Relaxed crystal structures

Cs3In5Ga4 (I-4m2), relaxed in r2SCAN+rVV10:
{"group": "I-4m2", "cell": {"a": 6.785, "c": 15.894}, "sites": [["Cs", "2a", 0, 0, 0], ["Cs", "4f", 0, 0.5, 0.1259], ["In", "2b", 0, 0, 0.5], ["In", "8i", 0.2087, 0, 0.2225], ["Ga", "8i", 0.3191, 0, 0.3949]]}

Cs2In3 (I4/mmm), relaxed in r2SCAN+rVV10:
{"group": "I4/mmm", "cell": {"a": 6.907, "c": 16.51}, "sites": [["Cs", "4e", 0, 0, 0.3875], ["Cs", "4d", 0, 0.5, 0.25], ["In", "8i", 0.2956, 0, 0], ["In", "4e", 0, 0, 0.1404]]}

Cs8In11I (R-3c), relaxed in r2SCAN+rVV10:
{"group": "R-3c", "cell": {"a": 10.642, "c": 53.558}, "sites": [["Cs", "36f", 0.3714, 0.9646, 0.3114], ["Cs", "12c", 0, 0, 0.0752], ["In", "12c", 0, 0, 0.2031], ["In", "18e", 0.1942, 0, 0.25], ["In", "36f", 0.2706, 0.2683, 0.2788], ["I", "6b", 0, 0, 0]]}

Cs6GaBi3 (P21/m), relaxed in r2SCAN+rVV10:
{"group": "P2_1/m", "cell": {"a": 10.975, "b": 6.537, "c": 12.924, "beta": 101.25}, "sites": [["Ga", "2e", 0.8243, 0.25, 0.2196], ["Bi", "2e", 0.7122, 0.25, 0.0143], ["Bi", "2e", 0.6879, 0.25, 0.3773], ["Bi", "2e", 0.0736, 0.25, 0.268], ["Cs", "2e", 0.9562, 0.75, 0.4207], ["Cs", "2e", 0.9477, 0.75, 0.0541], ["Cs", "2e", 0.6258, 0.75, 0.1747], ["Cs", "2e", 0.5948, 0.75, 0.8663], ["Cs", "2e", 0.6315, 0.75, 0.5194], ["Cs", "2e", 0.2603, 0.75, 0.2833]]}

Cs6GaSb3 (P21/m), relaxed in r2SCAN+rVV10:
{"group": "P2_1/m", "cell": {"a": 10.785, "b": 6.455, "c": 12.675, "beta": 101.21}, "sites": [["Ga", "2e", 0.8249, 0.25, 0.2205], ["Sb", "2e", 0.7127, 0.25, 0.0178], ["Sb", "2e", 0.69, 0.25, 0.376], ["Sb", "2e", 0.0714, 0.25, 0.2675], ["Cs", "2e", 0.9562, 0.75, 0.4211], ["Cs", "2e", 0.9478, 0.75, 0.0546], ["Cs", "2e", 0.622, 0.75, 0.1747], ["Cs", "2e", 0.5982, 0.75, 0.8657], ["Cs", "2e", 0.6307, 0.75, 0.5189], ["Cs", "2e", 0.2593, 0.75, 0.2839]]}

CsInPo2 (I4/mcm), relaxed in r2SCAN+rVV10:
{"group": "I4/mcm", "cell": {"a": 9.282, "c": 7.63}, "sites": [["Cs", "4a", 0, 0, 0.25], ["In", "4b", 0, 0.5, 0.25], ["Po", "8h", 0.1688, 0.6688, 0]]}

CsGaPo2 (C2/c), relaxed in r2SCAN+rVV10:
{"group": "C2/c", "cell": {"a": 12.141, "b": 12.144, "c": 18.397, "beta": 98.79}, "sites": [["Cs", "8f", 0.4661, 0.1826, 0.0968], ["Cs", "8f", 0.217, 0.0672, 0.6085], ["Ga", "8f", 0.3946, 0.1921, 0.83], ["Ga", "8f", 0.1435, 0.0586, 0.3279], ["Po", "4e", 0, 0.9166, 0.25], ["Po", "4e", 0, 0.449, 0.25], ["Po", "8f", 0.2114, 0.4333, 0.0775], ["Po", "8f", 0.266, 0.1837, 0.2489], ["Po", "8f", 0.4594, 0.319, 0.5779]]}

CsIn3Te4 (P4/mcc), relaxed in r2SCAN+rVV10:
{"group": "P4/mcc", "cell": {"a": 8.767, "c": 7.326}, "sites": [["Cs", "2a", 0, 0, 0.25], ["In", "2c", 0.5, 0.5, 0.25], ["In", "4f", 0, 0.5, 0.25], ["Te", "8m", 0.1854, 0.3379, 0]]}
